Relaxed point defects in PbSbO2I (Cmcm)

Each is one defect in a periodic cell, named by the atoms that it adds and removes. Nearby atoms may have rearranged, and its site needn't be the most stable one. Unless it was free, the lattice is the bulk crystal's, which may come from another functional.

One interstitial Pb atom (I12O24Pb13Sb12, charge +1, atomic moments summing to 0.6 μB), loosely relaxed in r2SCAN:
61
Lattice="0 0 -11.131 8.7035 -6.8801 -5.5655 -8.7035 -6.8801 -5.5655" pbc="T T T"
Pb -0.009 -12.361 -20.87
I 0.043 -10.455 -18.08
O -1.071 -7.283 -16.783
O -4.724 -7.237 -16.762
O -7.222 -6.936 -16.688
O 1.422 -6.934 -16.684
Pb 0.114 -12.288 -15.304
I -2.901 -10.353 -15.307
I 2.963 -10.3 -15.315
Sb 0.286 -8.063 -15.302
Sb -6.076 -8.045 -15.301
Sb 5.803 -7.789 -15.311
Pb -2.89 -6.69 -15.293
Pb 2.909 -5.487 -15.311
O -7.231 -6.922 -13.928
O 1.441 -6.943 -13.926
O 4.528 -6.811 -13.946
O 7.075 -6.845 -13.901
O -1.047 -7.257 -13.832
O -4.741 -7.246 -13.825
Sb 5.805 -5.798 -12.589
I 0.043 -10.449 -12.519
Pb 2.977 -8.247 -12.541
Sb -5.819 -6.07 -12.531
Sb 0.018 -6.079 -12.538
I 2.851 -3.579 -12.525
Pb -2.907 -8.522 -12.414
I -2.908 -3.466 -12.283
O 4.517 -6.74 -11.182
O 7.11 -6.678 -11.15
O -7.074 -6.97 -11.134
O -4.509 -6.988 -11.114
O -1.306 -6.994 -11.121
O 1.263 -6.968 -11.134
I -2.902 -10.297 -9.745
I 2.73 -10.239 -9.739
Sb -5.8 -7.937 -9.736
Sb -0.021 -7.935 -9.74
Sb 5.82 -7.494 -9.745
Pb -2.907 -5.67 -9.742
Pb 2.799 -5.425 -9.742
I -0.053 -3.421 -9.743
O -1.312 -6.985 -8.363
O -7.067 -6.953 -8.347
O -4.503 -7.013 -8.35
O 1.255 -6.977 -8.338
O 4.508 -6.698 -8.348
O 7.103 -6.723 -8.297
I -2.895 -3.439 -7.218
Pb -2.908 -8.533 -7.069
I 2.848 -3.584 -6.972
Pb -0.067 -1.363 -6.974
Pb 2.97 -8.246 -6.946
Sb -5.806 -6.075 -6.94
Sb -0.001 -6.086 -6.938
Sb 5.803 -5.799 -6.902
O 4.527 -6.849 -5.588
O 7.075 -6.808 -5.547
Pb -2.926 -3.716 -4.192
I 0.136 -3.33 -4.176
Pb -0.068 -1.363 -1.374

One interstitial Sb atom (I12O24Pb12Sb13, charge +5), loosely relaxed in r2SCAN:
61
Lattice="0 0 -11.131 8.7035 -6.8801 -5.5655 -8.7035 -6.8801 -5.5655" pbc="T T T"
Pb -0.026 -12.422 -20.864
I 0.065 -10.479 -18.136
O -6.916 -7.058 -16.752
O 1.102 -7.019 -16.721
O 7.084 -6.853 -16.664
O -1.513 -7.094 -16.586
O -4.322 -7.047 -16.585
Pb 0.103 -12.239 -15.308
I -2.902 -10.344 -15.313
I 2.911 -10.254 -15.304
Sb -5.795 -8.053 -15.316
Sb -0.007 -8.043 -15.298
Sb 5.803 -7.85 -15.312
Sb -2.904 -6.387 -15.299
Pb 2.914 -5.55 -15.32
O -4.28 -7.106 -14.005
O -1.487 -7.059 -14.02
O 4.522 -6.861 -13.957
O -6.898 -7.028 -13.893
O 1.111 -7.044 -13.865
O 7.089 -6.903 -13.896
Pb 2.867 -8.282 -12.562
Sb 5.795 -5.883 -12.607
I 2.828 -3.626 -12.593
I 0.069 -10.485 -12.465
Sb -5.757 -6.015 -12.476
Sb -0.037 -6.013 -12.465
Pb -2.892 -8.605 -12.411
I -2.876 -3.457 -12.347
O -1.279 -7.073 -11.152
O 4.526 -6.84 -11.176
O -4.52 -7.041 -11.137
O -7.076 -6.851 -11.135
O 1.274 -6.841 -11.101
O 7.087 -6.772 -11.118
I 2.82 -10.25 -9.755
I -2.885 -10.455 -9.73
Sb -5.871 -7.913 -9.741
Sb 0.068 -7.923 -9.736
Sb 5.799 -7.42 -9.745
Pb -2.9 -5.748 -9.742
Pb 2.795 -5.362 -9.741
I -0.006 -3.388 -9.738
O -7.079 -6.833 -8.379
O 4.502 -6.777 -8.382
O -4.525 -7.065 -8.321
O -1.283 -7.048 -8.34
O 1.272 -6.854 -8.349
O 7.071 -6.843 -8.311
Pb -2.905 -8.593 -7.064
I -2.933 -3.46 -7.136
Sb -5.767 -6.013 -7.007
Sb -0.041 -6.011 -7.011
Pb 0.043 -1.391 -6.996
Pb 2.86 -8.281 -6.922
Sb 5.796 -5.883 -6.887
I 2.84 -3.609 -6.9
O 4.515 -6.914 -5.592
Pb -2.897 -3.45 -4.178
I 0.083 -3.39 -4.167
Pb 0.032 -1.396 -1.359

One interstitial Sb atom (I12O24Pb12Sb13, charge +3), loosely relaxed in r2SCAN:
61
Lattice="0 0 -11.131 8.7035 -6.8801 -5.5655 -8.7035 -6.8801 -5.5655" pbc="T T T"
Pb 0.008 -12.416 -20.863
I 0.057 -10.47 -18.133
O -6.955 -7.077 -16.735
O 1.149 -7.039 -16.704
O -4.366 -7.209 -16.611
O -1.453 -7.234 -16.62
Pb 0.104 -12.236 -15.305
I -2.899 -10.325 -15.306
I 2.901 -10.24 -15.317
Sb -5.865 -8.137 -15.312
Sb 0.063 -8.13 -15.304
Sb 5.807 -7.797 -15.305
Sb -2.904 -6.475 -15.311
Pb 2.891 -5.542 -15.315
O -4.346 -7.229 -13.998
O -1.428 -7.203 -14.012
O -6.948 -7.051 -13.909
O 1.158 -7.07 -13.879
O 7.091 -6.852 -13.883
O 4.514 -6.816 -13.943
Sb 5.798 -5.789 -12.587
I 2.841 -3.612 -12.565
I 0.056 -10.478 -12.467
Pb 2.942 -8.244 -12.526
Sb -5.737 -6.082 -12.52
Sb -0.063 -6.083 -12.513
Pb -2.905 -8.64 -12.4
I -2.902 -3.437 -12.258
O -1.306 -7.08 -11.16
O 4.507 -6.714 -11.179
O -4.503 -7.054 -11.145
O -7.062 -6.871 -11.139
O 1.251 -6.857 -11.111
O 7.095 -6.649 -11.123
I -2.905 -10.462 -9.746
I 2.756 -10.196 -9.738
Sb -5.863 -7.93 -9.745
Sb 0.05 -7.932 -9.74
Sb 5.8 -7.411 -9.739
Pb -2.904 -5.713 -9.743
Pb 2.793 -5.363 -9.743
I 0.003 -3.346 -9.724
O -7.062 -6.851 -8.375
O 4.505 -6.646 -8.359
O -4.505 -7.074 -8.325
O -1.306 -7.057 -8.344
O 1.253 -6.88 -8.342
O 7.09 -6.711 -8.297
I -2.899 -3.45 -7.219
Pb -2.908 -8.644 -7.085
Sb -5.745 -6.081 -6.972
Sb -0.071 -6.083 -6.966
Pb -0.027 -1.362 -6.962
Pb 2.932 -8.24 -6.949
Sb 5.806 -5.786 -6.888
I 2.839 -3.604 -6.922
O 4.52 -6.858 -5.593
O 7.097 -6.809 -5.535
Pb -2.885 -3.475 -4.174
I 0.152 -3.291 -4.187
Pb -0.038 -1.359 -1.39

One interstitial Sb atom (I12O24Pb12Sb13, charge +4, atomic moments summing to 0.8 μB), loosely relaxed in r2SCAN:
61
Lattice="0 0 -11.131 8.7035 -6.8801 -5.5655 -8.7035 -6.8801 -5.5655" pbc="T T T"
Pb -0.004 -12.427 -20.863
I 0.066 -10.476 -18.134
O -6.926 -7.072 -16.744
O 1.116 -7.031 -16.711
O -1.49 -7.161 -16.605
O -4.335 -7.125 -16.6
Pb 0.105 -12.239 -15.306
I -2.897 -10.339 -15.309
I 2.924 -10.248 -15.313
Sb -5.812 -8.097 -15.315
Sb 0.014 -8.087 -15.299
Sb 5.805 -7.823 -15.308
Sb -2.903 -6.437 -15.305
Pb 2.899 -5.554 -15.315
O -4.304 -7.167 -14.001
O -1.467 -7.128 -14.018
O 1.126 -7.061 -13.869
O -6.911 -7.044 -13.901
O 7.089 -6.872 -13.892
O 4.519 -6.837 -13.947
Sb 5.796 -5.834 -12.595
I 2.822 -3.617 -12.589
I 0.072 -10.486 -12.463
Pb 2.905 -8.258 -12.548
Sb -5.739 -6.044 -12.499
Sb -0.059 -6.043 -12.492
Pb -2.896 -8.624 -12.41
I -2.887 -3.461 -12.314
O -1.293 -7.076 -11.157
O 4.514 -6.77 -11.174
O -4.511 -7.049 -11.142
O -7.065 -6.859 -11.14
O 1.258 -6.844 -11.109
O 7.089 -6.709 -11.121
I -2.893 -10.449 -9.739
I 2.784 -10.237 -9.743
Sb -5.866 -7.917 -9.742
Sb 0.058 -7.925 -9.738
Sb 5.798 -7.408 -9.742
Pb -2.902 -5.74 -9.742
Pb 2.792 -5.361 -9.742
I -0.017 -3.372 -9.735
O -7.067 -6.84 -8.372
O 4.503 -6.709 -8.369
O -4.515 -7.069 -8.323
O -1.295 -7.051 -8.342
O 1.257 -6.864 -8.342
O 7.082 -6.772 -8.307
I -2.917 -3.463 -7.169
Pb -2.907 -8.619 -7.069
Sb -5.748 -6.043 -6.986
Sb -0.064 -6.041 -6.986
Pb 0.006 -1.37 -6.984
Pb 2.897 -8.254 -6.934
Sb 5.802 -5.833 -6.89
I 2.833 -3.606 -6.903
O 4.519 -6.88 -5.59
O 7.089 -6.829 -5.536
Pb -2.898 -3.46 -4.179
I 0.12 -3.363 -4.176
Pb -0.003 -1.374 -1.37

One interstitial Sb atom (I12O24Pb12Sb13, charge +2, atomic moments summing to 0.7 μB), loosely relaxed in r2SCAN:
61
Lattice="0 0 -11.131 8.7035 -6.8801 -5.5655 -8.7035 -6.8801 -5.5655" pbc="T T T"
Pb -0.009 -12.375 -20.868
I 0.021 -10.434 -18.09
O -1.222 -7.167 -16.719
O -4.584 -7.122 -16.692
O -7.126 -6.967 -16.706
O 1.322 -6.952 -16.687
Pb 0.075 -12.294 -15.304
I -2.903 -10.352 -15.307
I 2.908 -10.252 -15.314
Sb -6.008 -8.033 -15.303
Sb 0.208 -8.044 -15.3
Sb 5.807 -7.805 -15.307
Sb -2.9 -6.782 -15.31
Pb 2.908 -5.504 -15.311
O -4.588 -7.131 -13.899
O -1.197 -7.129 -13.917
O 1.339 -6.974 -13.904
O -7.13 -6.948 -13.921
O 7.085 -6.859 -13.892
O 4.522 -6.827 -13.94
Sb 5.8 -5.833 -12.568
I 0.024 -10.431 -12.516
Pb 2.954 -8.261 -12.532
Sb -0.014 -6.054 -12.521
Sb -5.788 -6.044 -12.52
I 2.877 -3.56 -12.528
Pb -2.91 -8.552 -12.366
I -2.906 -3.46 -12.302
O 4.516 -6.778 -11.167
O -4.51 -7 -11.124
O -1.304 -7.019 -11.14
O -7.075 -6.935 -11.139
O 1.263 -6.925 -11.121
O 7.089 -6.728 -11.124
I -2.904 -10.352 -9.746
I 2.783 -10.237 -9.738
Sb -5.832 -7.926 -9.74
Sb 0.016 -7.933 -9.743
Sb 5.803 -7.563 -9.744
Pb -2.904 -5.662 -9.743
Pb 2.822 -5.421 -9.744
I 0.002 -3.366 -9.734
O -1.307 -7.003 -8.364
O -7.07 -6.91 -8.361
O 4.512 -6.735 -8.365
O -4.506 -7.024 -8.339
O 1.259 -6.947 -8.337
O 7.087 -6.783 -8.314
I -2.899 -3.459 -7.181
Pb -2.906 -8.563 -7.122
Sb -0.028 -6.06 -6.958
Sb -5.783 -6.048 -6.961
I 2.879 -3.562 -6.962
Pb -0.045 -1.375 -6.967
Pb 2.946 -8.26 -6.948
Sb 5.803 -5.838 -6.919
O 4.524 -6.867 -5.59
O 7.089 -6.823 -5.545
Pb -2.895 -3.794 -4.176
I 0.125 -3.332 -4.178
Pb -0.047 -1.378 -1.38

O in place of one I atom (I11O25Pb12Sb12, charge -1), loosely relaxed in r2SCAN:
60
Lattice="0 0 -11.131 8.7035 -6.8801 -5.5655 -8.7035 -6.8801 -5.5655" pbc="T T T"
Pb 0.058 -12.281 -20.887
I -0.017 -10.442 -18.091
O 1.264 -6.936 -16.681
Pb -0.063 -12.498 -15.315
I 2.913 -10.274 -15.316
I -2.933 -10.195 -15.308
Sb 6.374 -8.057 -15.311
Sb -0.011 -7.88 -15.307
Sb -5.783 -7.789 -15.316
Pb 3.084 -5.589 -15.319
Pb -2.846 -5.469 -15.318
O 1.244 -6.982 -13.873
O -4.5 -6.885 -13.905
O -1.31 -6.88 -13.947
O -7.056 -6.787 -13.935
O 4.353 -6.806 -13.752
O 7.042 -6.801 -13.845
Pb -2.91 -8.318 -12.556
Pb 2.974 -8.289 -12.596
I -0.019 -10.437 -12.534
Sb 0.006 -5.992 -12.528
Sb -5.787 -5.911 -12.493
Sb 5.699 -5.924 -12.498
I -2.791 -3.541 -12.421
I 2.785 -3.473 -12.414
Pb 0.016 -1.455 -12.205
O -1.267 -6.991 -11.164
O -7.064 -6.902 -11.162
O 4.481 -6.955 -11.089
O -4.506 -6.918 -11.119
O 1.285 -6.889 -11.086
O 7.029 -6.887 -11.121
I -2.964 -10.264 -9.754
Sb -5.853 -7.873 -9.753
I 2.957 -10.353 -9.743
Sb 0.036 -7.908 -9.742
Sb 5.844 -7.898 -9.747
Pb -2.946 -5.626 -9.749
Pb 2.962 -5.619 -9.747
O -0.445 -1.778 -9.75
O -7.049 -6.861 -8.377
O -4.493 -6.941 -8.355
O -1.248 -6.926 -8.388
O 4.5 -6.941 -8.425
O 1.309 -6.961 -8.332
O 7.047 -6.93 -8.345
Pb 0.037 -1.459 -7.305
I -2.785 -3.538 -7.081
I 2.797 -3.462 -7.078
Sb 0.032 -5.997 -6.957
Sb -5.776 -5.912 -7.01
Sb 5.712 -5.92 -7.002
Pb -2.904 -8.317 -6.942
Pb 2.974 -8.289 -6.901
O 4.357 -6.799 -5.762
O -4.493 -6.868 -5.571
O -1.296 -6.918 -5.596
O -7.052 -6.811 -5.596
O 7.046 -6.774 -5.628
I -0.004 -3.412 -4.186

O in place of one Pb atom (I12O25Pb11Sb12, charge +2), loosely relaxed in r2SCAN:
60
Lattice="0 0 -11.131 8.7035 -6.8801 -5.5655 -8.7035 -6.8801 -5.5655" pbc="T T T"
I -0.019 -10.354 -18.1
O -6.9 -7.107 -16.798
O 6.954 -7.089 -16.749
O 4.445 -6.905 -16.673
O 1.249 -6.911 -16.628
Pb -0.009 -12.405 -15.393
I -2.843 -10.278 -15.299
Sb 5.726 -7.896 -15.292
Sb -5.692 -7.846 -15.304
Sb -0.063 -7.827 -15.28
Pb 2.829 -5.575 -15.306
Pb -2.908 -5.363 -15.319
I 2.748 -10.276 -15.155
O -4.392 -6.777 -13.954
O -1.331 -6.779 -13.953
O 4.442 -6.906 -13.935
O 6.961 -7.136 -13.841
O -6.906 -7.048 -13.844
O 1.221 -6.932 -13.847
Pb -2.934 -8.134 -12.616
Sb -5.815 -5.909 -12.559
I 3.092 -3.556 -12.595
Pb 2.951 -8.25 -12.461
Sb 5.845 -6.01 -12.55
Sb -0.002 -5.88 -12.517
I -2.935 -3.545 -12.458
I -0.141 -10.581 -12.156
O -4.532 -6.859 -11.168
O -1.277 -6.87 -11.183
O 4.577 -6.95 -11.135
O 7.141 -6.891 -11.096
O -7.099 -6.83 -11.109
O 1.291 -6.776 -11.055
O -0.863 -10.855 -10.312
I -2.773 -10.382 -9.859
Sb -5.838 -7.802 -9.75
I 0.097 -3.417 -9.754
I 2.961 -10.203 -9.725
Sb 5.876 -7.882 -9.744
Sb 0.033 -7.767 -9.727
Pb -2.92 -5.48 -9.741
Pb 2.965 -5.479 -9.71
O -7.087 -6.867 -8.354
O -1.24 -6.79 -8.385
O 4.55 -6.963 -8.332
O -4.522 -6.883 -8.337
O 1.32 -6.916 -8.278
O 7.095 -6.911 -8.34
Pb 0.056 -1.385 -7.104
Pb 2.834 -8.394 -6.963
I -2.909 -3.491 -7.036
Pb -2.834 -8.239 -6.884
Sb 5.784 -6.085 -6.933
Sb -5.779 -5.984 -6.937
Sb 0.036 -5.915 -6.928
I 2.978 -3.572 -6.903
O -1.288 -6.876 -5.589
O -4.396 -6.828 -5.532
I 0.044 -3.352 -4.171
Pb 0.04 -1.388 -1.288

O in place of one Pb atom (I12O25Pb11Sb12, charge -4), loosely relaxed in r2SCAN:
60
Lattice="0 0 -11.131 8.7035 -6.8801 -5.5655 -8.7035 -6.8801 -5.5655" pbc="T T T"
I -0.004 -9.73 -18.141
O 0.21 -12.722 -18.017
O -6.936 -7.107 -16.795
O 6.959 -7.047 -16.758
Pb 0.004 -12.515 -15.557
I -2.799 -10.371 -15.429
I 2.783 -10.262 -15.433
Sb -5.579 -7.94 -15.386
Sb 5.67 -7.895 -15.385
Sb -0.02 -7.731 -15.347
Pb -2.984 -5.448 -15.306
Pb 2.949 -5.392 -15.343
O -4.225 -7.014 -14.154
O -6.892 -7.215 -14.015
O 4.391 -6.838 -14.004
O -1.239 -6.707 -13.985
O 6.867 -7.179 -13.879
O 1.306 -6.823 -13.939
Sb -6.565 -5.798 -12.671
I 0.012 -10.338 -12.561
Pb 2.829 -8.273 -12.579
Pb -2.99 -8.208 -12.566
Sb 5.799 -6.024 -12.585
Sb 0.033 -5.808 -12.584
I 2.954 -3.584 -12.556
I -2.965 -3.529 -12.551
O 4.463 -6.954 -11.21
O -1.235 -6.758 -11.211
O 1.323 -6.798 -11.19
O 6.981 -6.993 -11.078
O -6.836 -6.976 -11.021
O -4.181 -7.073 -10.948
Pb -2.962 -5.47 -9.856
I 2.805 -10.151 -9.754
Sb -0.009 -7.747 -9.808
Pb 2.955 -5.45 -9.805
I 0.018 -3.379 -9.802
I -2.81 -10.35 -9.721
Sb -5.599 -7.9 -9.732
Sb 5.746 -7.908 -9.73
O 7.056 -6.98 -8.361
O -7.078 -6.945 -8.359
O -1.314 -6.76 -8.429
O 1.263 -6.755 -8.408
O 4.509 -6.822 -8.411
O -4.526 -6.799 -8.325
Pb -0.084 -1.28 -7.14
Pb -2.886 -8.172 -7.007
Pb 2.829 -8.174 -7.012
Sb 5.866 -5.954 -6.965
Sb -5.894 -5.942 -6.964
Sb -0.052 -5.816 -7.008
I -2.999 -3.504 -7.007
I 2.988 -3.534 -7.02
O -4.441 -6.776 -5.638
O -1.326 -6.774 -5.618
O 4.431 -6.807 -5.617
O 1.244 -6.718 -5.582
I 0.014 -3.301 -4.206
Pb 0.066 -1.337 -1.345

O in place of one Pb atom (I12O25Pb11Sb12, charge -3, atomic moments summing to 0.8 μB), loosely relaxed in r2SCAN:
60
Lattice="0 0 -11.131 8.7035 -6.8801 -5.5655 -8.7035 -6.8801 -5.5655" pbc="T T T"
I 0.049 -11.267 -18.532
O -6.924 -7.159 -16.821
O 6.935 -7.053 -16.764
I -2.786 -10.341 -15.43
I 2.805 -10.339 -15.424
Sb -5.649 -7.929 -15.353
Sb 0.011 -7.834 -15.401
Pb 0.01 -12.409 -15.328
Sb 5.687 -7.912 -15.337
Pb -2.887 -5.499 -15.308
Pb 2.888 -5.478 -15.308
O -1.256 -6.943 -14.024
O 1.281 -6.939 -14.031
O 4.406 -6.871 -14.008
O 6.918 -7.163 -13.853
O -6.876 -7.126 -13.899
O -4.344 -6.95 -13.94
Pb 2.783 -8.31 -12.562
Sb -5.726 -6.045 -12.585
Sb 5.788 -6.024 -12.584
I -2.924 -3.482 -12.555
I 0.006 -10.414 -12.501
Pb -2.767 -8.321 -12.545
Sb 0.004 -5.982 -12.526
I 2.91 -3.57 -12.541
O -1.378 -6.859 -11.297
O 1.405 -6.852 -11.333
O 4.532 -7.005 -11.184
O -7.058 -6.926 -11.16
O -4.509 -7.003 -11.145
O 7.088 -6.907 -11.128
Pb -2.862 -5.567 -9.9
Pb 2.829 -5.616 -9.913
Sb 5.835 -7.897 -9.764
I -0.005 -3.405 -9.787
I -2.877 -10.178 -9.729
I 2.862 -10.088 -9.735
Sb -5.837 -7.885 -9.738
Sb -0.073 -8.106 -9.283
O -7.133 -6.879 -8.403
O 4.538 -6.944 -8.367
O 7.091 -6.904 -8.374
O 1.26 -6.841 -8.356
O -1.351 -6.749 -8.4
O -4.58 -6.927 -8.346
O -0.305 -8.849 -7.4
Pb 0.03 -1.354 -7.092
Pb -2.737 -8.306 -6.971
Pb 2.875 -8.233 -6.952
Sb 5.803 -5.982 -6.964
Sb -0.01 -5.828 -6.954
I -2.938 -3.614 -7.008
I 2.923 -3.607 -7.028
Sb -5.818 -5.988 -6.947
O 4.407 -6.875 -5.603
O -1.293 -6.784 -5.596
O 1.271 -6.765 -5.602
O -4.437 -6.789 -5.517
I 0.007 -3.332 -4.227
Pb -0.008 -1.355 -1.314

O in place of one Sb atom (I12O25Pb12Sb11, charge +1, atomic moments summing to 1.6 μB), loosely relaxed in r2SCAN:
60
Lattice="0 0 -11.131 8.7035 -6.8801 -5.5655 -8.7035 -6.8801 -5.5655" pbc="T T T"
Pb -0.024 -12.347 -20.869
I -0.015 -10.389 -18.102
O -7.09 -6.919 -16.717
O -4.52 -6.878 -16.676
O 4.501 -6.913 -16.717
O 7.061 -6.898 -16.692
O 1.325 -6.834 -16.613
Pb -0.02 -12.347 -15.302
I 2.839 -10.288 -15.313
I -2.887 -10.145 -15.293
Sb -5.81 -7.858 -15.298
Sb 5.782 -7.856 -15.309
Sb 0.024 -7.818 -15.309
Pb -2.918 -5.499 -15.301
Pb 2.985 -5.465 -15.314
O 1.337 -6.849 -13.993
O -7.082 -6.867 -13.929
O -4.513 -6.917 -13.875
O 4.504 -6.883 -13.937
O 7.065 -6.931 -13.897
O -1.197 -6.93 -13.833
I -0.025 -10.374 -12.496
Pb -2.918 -8.318 -12.511
Pb 2.908 -8.325 -12.462
Sb 0.211 -5.96 -12.525
Sb 5.795 -5.98 -12.51
Sb -5.811 -5.927 -12.53
I -2.851 -3.594 -12.549
I 2.908 -3.439 -12.531
O 1.538 -6.827 -11.359
O 4.556 -7.006 -11.155
O -7.087 -6.885 -11.147
O 7.109 -6.887 -11.108
O -4.53 -6.824 -11.092
O -1.34 -6.828 -10.91
I -2.877 -10.279 -9.743
I 2.92 -10.331 -9.728
Sb 5.839 -7.89 -9.743
Sb -5.807 -7.806 -9.733
O -0.758 -7.411 -9.747
Pb 2.731 -5.633 -9.732
Pb -3.12 -5.259 -9.724
I 0.017 -3.381 -9.741
O -1.337 -6.825 -8.57
O 4.548 -6.969 -8.367
O -7.095 -6.854 -8.367
O -4.532 -6.866 -8.324
O 7.101 -6.911 -8.343
O 1.53 -6.837 -8.12
Pb -2.924 -8.316 -6.955
Pb 2.91 -8.326 -7.028
Sb 0.194 -5.959 -6.964
Sb 5.792 -5.976 -6.977
Pb 0.013 -1.407 -6.956
Sb -5.821 -5.923 -6.936
I -2.864 -3.577 -6.909
I 2.926 -3.433 -6.936
O -1.212 -6.952 -5.658
I 0.025 -3.412 -4.184
Pb 0.01 -1.413 -1.386

O in place of one Sb atom (I12O25Pb12Sb11, charge -1), loosely relaxed in r2SCAN:
60
Lattice="0 0 -11.131 8.7035 -6.8801 -5.5655 -8.7035 -6.8801 -5.5655" pbc="T T T"
Pb -0.026 -12.34 -20.878
I -0.029 -10.387 -18.129
O -4.516 -6.873 -16.687
O 7.059 -6.87 -16.682
O 1.305 -6.843 -16.651
Pb -0.016 -12.335 -15.31
I 2.848 -10.297 -15.325
I -2.893 -10.153 -15.301
Sb -5.8 -7.855 -15.308
Sb 0.015 -7.831 -15.312
Sb 5.768 -7.832 -15.318
Pb -2.872 -5.541 -15.312
Pb 2.936 -5.468 -15.32
O 1.307 -6.823 -13.997
O 4.501 -6.846 -13.963
O -7.087 -6.878 -13.936
O -4.517 -6.917 -13.888
O 7.058 -6.927 -13.882
O -1.244 -6.927 -13.832
I -2.873 -3.579 -12.552
I -0.027 -10.391 -12.483
Pb -2.888 -8.29 -12.483
Pb 2.865 -8.298 -12.474
Sb 5.783 -5.958 -12.515
Sb -5.814 -5.916 -12.542
Sb 0.165 -5.937 -12.5
I 2.908 -3.423 -12.547
O 1.513 -6.815 -11.352
O 4.553 -7.006 -11.184
O -7.102 -6.875 -11.151
O 7.105 -6.857 -11.099
O -4.539 -6.823 -11.111
O -1.362 -6.823 -10.924
I 2.904 -10.288 -9.76
Sb 5.83 -7.877 -9.75
Pb 2.715 -5.619 -9.754
I -2.918 -10.324 -9.747
Sb -5.812 -7.815 -9.743
O -0.864 -7.511 -9.737
Pb -3.069 -5.302 -9.742
I 0.005 -3.344 -9.745
O -1.358 -6.799 -8.547
O 4.545 -6.934 -8.392
O -7.099 -6.847 -8.372
O -4.535 -6.869 -8.333
O 7.104 -6.909 -8.331
O 1.511 -6.799 -8.16
Pb -2.884 -8.288 -6.992
Pb 2.865 -8.289 -7.035
Sb 5.783 -5.952 -6.987
Sb 0.17 -5.93 -7
I 2.892 -3.435 -6.958
Pb 0.012 -1.392 -6.957
Sb -5.811 -5.914 -6.946
I -2.869 -3.579 -6.927
O -7.084 -6.906 -5.59
O -1.256 -6.926 -5.623
O 4.499 -6.907 -5.609
I 0.015 -3.371 -4.175
Pb 0.013 -1.396 -1.399

O in place of one Sb atom (I12O25Pb12Sb11, charge -3), loosely relaxed in r2SCAN:
60
Lattice="0 0 -11.131 8.7035 -6.8801 -5.5655 -8.7035 -6.8801 -5.5655" pbc="T T T"
Pb -0.006 -12.431 -20.863
I -0.005 -10.507 -18.158
O 1.28 -7.04 -16.654
O -7.008 -6.927 -16.724
O 6.997 -6.891 -16.678
O -4.435 -6.838 -16.653
O -1.26 -7.028 -16.621
Pb -0.005 -12.264 -15.302
I -2.909 -10.413 -15.299
I 2.92 -10.412 -15.312
Sb 0.012 -8.011 -15.303
Sb -5.695 -7.835 -15.294
Sb 5.686 -7.841 -15.317
Pb -2.766 -5.592 -15.286
Pb 2.772 -5.595 -15.312
O -1.271 -7.065 -13.96
O 1.285 -7.037 -13.995
O 4.441 -6.845 -13.957
O 7.015 -6.952 -13.881
O -7.003 -6.887 -13.928
O -4.429 -6.894 -13.888
Pb -2.808 -8.35 -12.482
Pb 2.82 -8.339 -12.5
Sb -0.01 -6.066 -12.455
Sb -5.725 -5.952 -12.497
Sb 5.746 -5.967 -12.511
I -2.788 -3.5 -12.491
I 2.783 -3.513 -12.472
I -0.005 -10.506 -12.447
O 1.418 -6.964 -11.356
O -1.417 -6.962 -11.33
O 4.566 -7.046 -11.198
O -4.531 -6.964 -11.116
O -7.089 -6.861 -11.128
O 7.115 -6.836 -11.089
O 0.034 -4.834 -9.85
I -2.958 -10.344 -9.725
I 2.954 -10.336 -9.744
Sb -5.798 -7.858 -9.728
Sb 5.808 -7.874 -9.74
Pb -2.459 -5.713 -9.739
Pb 2.419 -5.719 -9.738
I -0.014 -2.895 -9.734
O -7.095 -6.82 -8.384
O -4.545 -7.015 -8.283
O 4.54 -7 -8.345
O 7.095 -6.862 -8.345
O 1.391 -6.988 -8.152
O -1.446 -6.95 -8.12
Pb 2.805 -8.355 -7.002
Pb -2.833 -8.33 -6.98
Sb -0.001 -6.083 -7.009
Sb 5.72 -5.963 -6.983
Sb -5.735 -5.944 -6.96
I -2.798 -3.519 -6.97
I 2.797 -3.5 -6.989
Pb -0.001 -1.347 -6.774
O 4.421 -6.895 -5.58
I 0.012 -3.342 -4.166
Pb 0.014 -1.338 -1.55

O in place of one Sb atom (I12O25Pb12Sb11, charge -5), loosely relaxed in r2SCAN:
60
Lattice="0 0 -11.131 8.7035 -6.8801 -5.5655 -8.7035 -6.8801 -5.5655" pbc="T T T"
Pb 0.002 -12.517 -20.843
I -0.007 -10.535 -18.187
O -1.26 -7.089 -16.681
O 1.244 -7.077 -16.685
Pb 0.004 -12.226 -15.294
I -2.967 -10.453 -15.332
I 2.979 -10.457 -15.337
Sb 0.004 -8.097 -15.292
Sb -5.688 -7.789 -15.285
Sb 5.688 -7.788 -15.291
Pb -2.67 -5.669 -15.255
Pb 2.677 -5.668 -15.272
O -1.372 -7.225 -14.085
O 1.408 -7.239 -14.102
O -4.387 -6.852 -13.885
O -6.935 -6.805 -13.88
O 4.398 -6.811 -13.931
O 6.947 -6.845 -13.841
Pb -2.839 -8.393 -12.57
Pb 2.845 -8.394 -12.581
Sb -5.67 -5.899 -12.475
Sb 5.68 -5.902 -12.478
I -2.724 -3.467 -12.476
I 2.727 -3.48 -12.467
I 0 -10.526 -12.415
Sb 0 -6.022 -12.068
O 1.518 -7.097 -11.353
O -1.516 -7.095 -11.344
O 4.562 -7.046 -11.191
O -4.547 -6.993 -11.141
O -7.087 -6.765 -11.103
O 7.089 -6.739 -11.071
O 0.003 -5.31 -10.191
I -2.993 -10.358 -9.731
I 2.989 -10.351 -9.725
Sb -5.817 -7.815 -9.736
Sb 5.818 -7.827 -9.741
Pb -2.266 -5.663 -9.716
Pb 2.256 -5.672 -9.711
I 0.004 -2.424 -9.711
O -7.074 -6.743 -8.371
O -4.545 -7.04 -8.268
O 4.532 -7.029 -8.311
O 7.072 -6.783 -8.338
O 1.401 -7.057 -8.142
O -1.428 -7.043 -8.138
Pb -2.856 -8.362 -6.994
Pb 2.845 -8.37 -7.005
Sb -0.007 -6.159 -7.007
Sb -5.666 -5.904 -6.964
Sb 5.66 -5.921 -6.978
I -2.737 -3.482 -6.974
I 2.735 -3.437 -6.965
Pb -0.01 -1.286 -6.795
O 4.37 -6.875 -5.568
O -6.937 -6.849 -5.604
O 6.925 -6.805 -5.565
O -4.38 -6.831 -5.529
I 0.004 -3.313 -4.152
Pb 0.013 -1.281 -1.51
